Relaxed point defects in CdGa4Sb4Te (R3m)

Each is one defect in a periodic cell, named by the atoms that it adds and removes. Nearby atoms may have rearranged, and its site needn't be the most stable one. Unless it was free, the lattice is the bulk crystal's, which may come from another functional.

Ga in place of one Sb atom (Cd16Ga65Sb63Te16, charge -2), relaxed in r2SCAN:
160
Lattice="-17.4907 0 0 -8.7454 -15.1474 0 -8.7454 5.0491 18.1117" pbc="T T T"
Sb -24.05 -11.364 2.758
Sb -19.676 -11.359 2.759
Sb -15.31 -11.359 2.76
Sb -10.938 -11.364 2.758
Sb -21.865 -7.576 2.754
Sb -17.494 -7.58 2.762
Sb -13.123 -7.575 2.755
Sb -8.748 -7.575 2.761
Sb -19.677 -3.79 2.759
Sb -15.309 -3.79 2.758
Sb -10.934 -3.786 2.762
Sb -6.56 -3.787 2.763
Sb -17.493 -0.003 2.752
Sb -13.121 0.003 2.758
Sb -8.748 0.002 2.754
Sb -4.376 0.002 2.759
Ga -26.239 -12.623 3.624
Ga -21.86 -12.619 3.634
Ga -17.492 -12.626 3.646
Ga -13.125 -12.62 3.637
Ga -24.05 -8.835 3.627
Ga -19.684 -8.834 3.647
Ga -15.302 -8.834 3.649
Ga -10.936 -8.836 3.627
Ga -21.864 -5.051 3.629
Ga -17.492 -5.056 3.636
Ga -13.119 -5.05 3.628
Ga -8.746 -5.049 3.629
Ga -19.68 -1.262 3.625
Ga -15.305 -1.263 3.625
Ga -10.932 -1.259 3.629
Ga -6.563 -1.261 3.631
Sb -26.236 -12.626 6.289
Sb -21.855 -12.617 6.295
Sb -17.493 -12.581 6.297
Sb -13.13 -12.619 6.299
Sb -19.641 -8.861 6.297
Sb -15.338 -8.859 6.3
Sb -24.041 -8.841 6.289
Sb -10.936 -8.842 6.289
Sb -21.852 -5.056 6.292
Sb -17.49 -5.065 6.298
Sb -13.121 -5.055 6.291
Sb -8.742 -5.051 6.29
Sb -19.676 -1.266 6.29
Sb -15.303 -1.264 6.29
Sb -10.929 -1.255 6.291
Sb -6.557 -1.256 6.294
Ga -26.233 -10.094 7.149
Ga -24.044 -6.313 7.15
Ga -10.928 -6.314 7.15
Ga -13.111 -2.527 7.149
Ga -8.743 -2.524 7.149
Ga -19.685 1.265 7.15
Ga -15.295 1.267 7.15
Ga -21.843 -10.082 7.167
Ga -13.134 -10.082 7.168
Ga -19.679 -6.341 7.172
Ga -15.296 -6.337 7.166
Ga -21.865 -2.529 7.152
Ga -17.488 -2.536 7.151
Ga -10.909 1.272 7.166
Ga -6.585 1.271 7.17
Ga -17.489 -10.1 7.373
Sb -26.235 -10.105 9.816
Sb -21.831 -10.13 9.831
Ga -17.5 -10.101 9.807
Sb -13.152 -10.127 9.831
Sb -24.035 -6.319 9.817
Sb -19.628 -6.34 9.836
Sb -15.333 -6.336 9.83
Sb -10.93 -6.318 9.818
Sb -21.859 -2.527 9.819
Sb -17.489 -2.534 9.819
Sb -13.118 -2.527 9.816
Sb -8.741 -2.518 9.817
Sb -19.682 1.262 9.817
Sb -15.3 1.259 9.818
Sb -10.935 1.303 9.83
Sb -6.559 1.311 9.834
Ga -19.496 -11.258 10.593
Ga -15.489 -11.247 10.595
Ga -17.475 -7.792 10.598
Ga -28.437 -11.348 10.668
Ga -24.035 -11.349 10.666
Ga -26.227 -7.575 10.672
Ga -21.836 -7.59 10.651
Ga -13.127 -7.589 10.653
Ga -24.048 -3.791 10.672
Ga -19.681 -3.815 10.664
Ga -15.295 -3.813 10.668
Ga -10.926 -3.789 10.671
Ga -21.888 0.006 10.663
Ga -17.492 -0.003 10.672
Ga -13.094 0.004 10.667
Ga -8.744 0.022 10.653
Sb -28.427 -11.368 13.344
Sb -24.042 -11.366 13.343
Sb -19.68 -11.371 13.292
Sb -15.3 -11.368 13.294
Sb -26.229 -7.582 13.345
Sb -21.846 -7.586 13.331
Sb -17.484 -7.574 13.295
Sb -13.123 -7.586 13.333
Sb -24.043 -3.793 13.344
Sb -19.67 -3.796 13.341
Sb -15.306 -3.799 13.345
Sb -10.929 -3.793 13.345
Sb -21.864 0.004 13.341
Sb -17.49 -0.005 13.346
Sb -13.114 0.001 13.344
Sb -8.743 0.006 13.333
Ga -19.645 -8.857 14.168
Ga -15.324 -8.856 14.173
Ga -28.425 -8.838 14.186
Ga -24.032 -8.837 14.188
Ga -26.23 -5.055 14.191
Ga -21.854 -5.064 14.188
Ga -17.489 -5.08 14.196
Ga -13.116 -5.063 14.188
Ga -24.052 -1.26 14.185
Ga -19.681 -1.269 14.187
Ga -15.297 -1.27 14.186
Ga -10.923 -1.26 14.188
Ga -21.886 2.535 14.196
Ga -17.488 2.526 14.188
Ga -13.094 2.535 14.196
Ga -8.744 2.549 14.171
Te -32.793 -8.839 16.834
Te -28.422 -8.833 16.841
Te -24.047 -8.831 16.842
Te -19.675 -8.839 16.831
Te -30.612 -5.052 16.842
Te -26.239 -5.045 16.843
Te -21.865 -5.048 16.842
Te -28.425 -1.261 16.843
Te -24.053 -1.261 16.84
Te -19.678 -1.259 16.84
Te -15.308 -1.261 16.84
Te -26.237 2.524 16.833
Te -17.492 2.524 16.841
Te -17.493 -5.045 16.854
Te -21.861 2.524 16.854
Te -13.122 2.524 16.853
Cd -30.614 -10.096 18.098
Cd -26.237 -10.099 18.096
Cd -21.857 -10.095 18.097
Cd -17.491 -10.101 18.089
Cd -28.427 -6.312 18.103
Cd -24.053 -6.31 18.104
Cd -19.681 -6.323 18.096
Cd -15.309 -6.323 18.097
Cd -26.24 -2.521 18.105
Cd -21.867 -2.523 18.097
Cd -17.495 -2.525 18.103
Cd -13.124 -2.527 18.097
Cd -24.058 1.265 18.097
Cd -19.679 1.262 18.104
Cd -15.308 1.261 18.104
Cd -10.928 1.266 18.098

Sb in place of one Te atom (Cd16Ga64Sb65Te15, charge -1), relaxed in r2SCAN:
160
Lattice="-17.4907 0 0 -8.7454 -15.1474 0 -8.7454 5.0491 18.1117" pbc="T T T"
Sb -19.703 -11.373 2.719
Sb -15.286 -11.374 2.721
Sb -10.935 -11.366 2.75
Sb -21.853 -7.578 2.74
Sb -17.492 -7.55 2.719
Sb -13.131 -7.583 2.74
Sb -8.747 -7.576 2.749
Sb -15.311 -3.785 2.749
Sb -10.936 -3.786 2.75
Sb -6.56 -3.785 2.749
Sb -8.751 0.015 2.74
Sb -4.373 0.002 2.75
Sb -24.053 -11.366 2.751
Sb -19.676 -3.782 2.751
Sb -17.494 0 2.755
Sb -13.127 0.001 2.75
Ga -26.238 -12.621 3.621
Ga -21.86 -12.622 3.623
Ga -17.493 -12.598 3.595
Ga -13.124 -12.621 3.622
Ga -24.042 -8.836 3.609
Ga -19.656 -8.848 3.594
Ga -15.326 -8.849 3.595
Ga -10.938 -8.838 3.611
Ga -21.861 -5.053 3.612
Ga -17.491 -5.054 3.621
Ga -13.123 -5.056 3.609
Ga -8.745 -5.05 3.617
Ga -19.681 -1.261 3.622
Ga -15.305 -1.265 3.622
Ga -10.931 -1.257 3.611
Ga -6.566 -1.256 3.608
Sb -26.235 -12.627 6.284
Sb -21.868 -12.627 6.288
Sb -17.492 -12.624 6.267
Sb -13.114 -12.625 6.287
Sb -24.049 -8.836 6.278
Sb -19.676 -8.837 6.267
Sb -15.304 -8.837 6.268
Sb -10.93 -8.837 6.279
Sb -13.118 -5.051 6.278
Sb -21.863 -5.048 6.28
Sb -17.49 -5.045 6.287
Sb -8.745 -5.05 6.286
Sb -19.675 -1.26 6.285
Sb -15.307 -1.263 6.286
Sb -10.932 -1.263 6.28
Sb -6.559 -1.261 6.278
Ga -26.233 -10.101 7.144
Ga -21.859 -10.098 7.142
Ga -17.489 -10.099 7.137
Ga -13.12 -10.097 7.142
Ga -24.046 -6.312 7.149
Ga -19.675 -6.314 7.142
Ga -15.305 -6.315 7.141
Ga -10.932 -6.313 7.15
Ga -21.861 -2.522 7.145
Ga -13.119 -2.525 7.145
Ga -19.675 1.263 7.149
Ga -10.929 1.264 7.143
Ga -6.561 1.266 7.142
Ga -17.491 -2.523 7.15
Ga -8.743 -2.522 7.15
Ga -15.305 1.26 7.15
Sb -26.238 -10.099 9.808
Sb -21.868 -10.098 9.81
Sb -17.492 -10.099 9.808
Sb -13.116 -10.096 9.811
Sb -24.058 -6.309 9.816
Sb -19.683 -6.312 9.811
Sb -15.304 -6.31 9.809
Sb -10.927 -6.309 9.817
Sb -21.866 -2.525 9.809
Sb -17.493 -2.523 9.815
Sb -13.118 -2.528 9.809
Sb -8.744 -2.533 9.818
Sb -19.677 1.262 9.812
Sb -15.305 1.259 9.814
Sb -10.933 1.258 9.811
Sb -6.561 1.257 9.811
Ga -28.42 -11.363 10.682
Ga -24.053 -11.364 10.681
Ga -19.679 -11.363 10.679
Ga -15.302 -11.363 10.677
Ga -26.236 -7.581 10.698
Ga -21.87 -7.573 10.686
Ga -17.491 -7.572 10.678
Ga -13.116 -7.57 10.685
Ga -24.043 -3.787 10.701
Ga -19.678 -3.786 10.681
Ga -15.305 -3.785 10.683
Ga -10.935 -3.785 10.7
Ga -21.86 -0.001 10.682
Ga -17.492 0.001 10.684
Ga -13.119 -0.004 10.685
Ga -8.746 -0.005 10.688
Sb -28.423 -11.358 13.347
Sb -24.049 -11.358 13.347
Sb -19.676 -11.366 13.349
Sb -15.304 -11.364 13.348
Sb -17.491 -7.578 13.348
Sb -19.682 -3.795 13.347
Sb -15.298 -3.794 13.349
Sb -21.866 -0.008 13.347
Sb -21.878 -7.573 13.354
Sb -13.108 -7.568 13.353
Sb -26.238 -7.548 13.354
Sb -24.074 -3.81 13.357
Sb -10.901 -3.808 13.355
Sb -17.491 -0.003 13.351
Sb -13.109 -0.008 13.351
Sb -8.742 -0.02 13.356
Ga -28.406 -8.833 14.201
Ga -24.069 -8.835 14.205
Ga -19.685 -8.836 14.19
Ga -15.295 -8.835 14.192
Ga -21.874 -5.044 14.205
Ga -17.49 -5.048 14.19
Ga -13.101 -5.038 14.204
Ga -24.04 -1.287 14.203
Ga -19.676 -1.269 14.194
Ga -15.3 -1.266 14.191
Ga -10.931 -1.285 14.207
Ga -21.858 2.518 14.19
Ga -17.49 2.524 14.193
Ga -13.121 2.518 14.191
Ga -8.743 2.51 14.192
Ga -26.233 -5.058 14.331
Te -32.805 -8.829 16.839
Te -28.453 -8.846 16.842
Te -24.041 -8.846 16.845
Te -19.681 -8.841 16.838
Te -21.846 -5.069 16.845
Te -30.634 -5.05 16.844
Te -17.494 -5.042 16.835
Te -19.683 -1.266 16.84
Te -15.3 -1.257 16.839
Te -28.414 -1.23 16.846
Te -24.044 -1.24 16.843
Te -26.235 2.533 16.84
Te -21.866 2.524 16.836
Te -17.497 2.533 16.839
Te -13.124 2.528 16.836
Sb -26.244 -5.049 16.9
Cd -28.37 -6.277 18.043
Cd -24.123 -6.277 18.046
Cd -26.229 -2.595 18.043
Cd -26.251 -10.074 18.072
Cd -21.872 -10.101 18.091
Cd -17.495 -10.095 18.095
Cd -19.669 -6.316 18.092
Cd -15.311 -6.305 18.092
Cd -21.88 -2.548 18.073
Cd -17.489 -2.521 18.087
Cd -13.095 -2.522 18.073
Cd -24.051 1.265 18.092
Cd -19.681 1.259 18.087
Cd -15.311 1.267 18.087
Cd -10.937 1.278 18.093
Cd -21.879 5.041 18.092
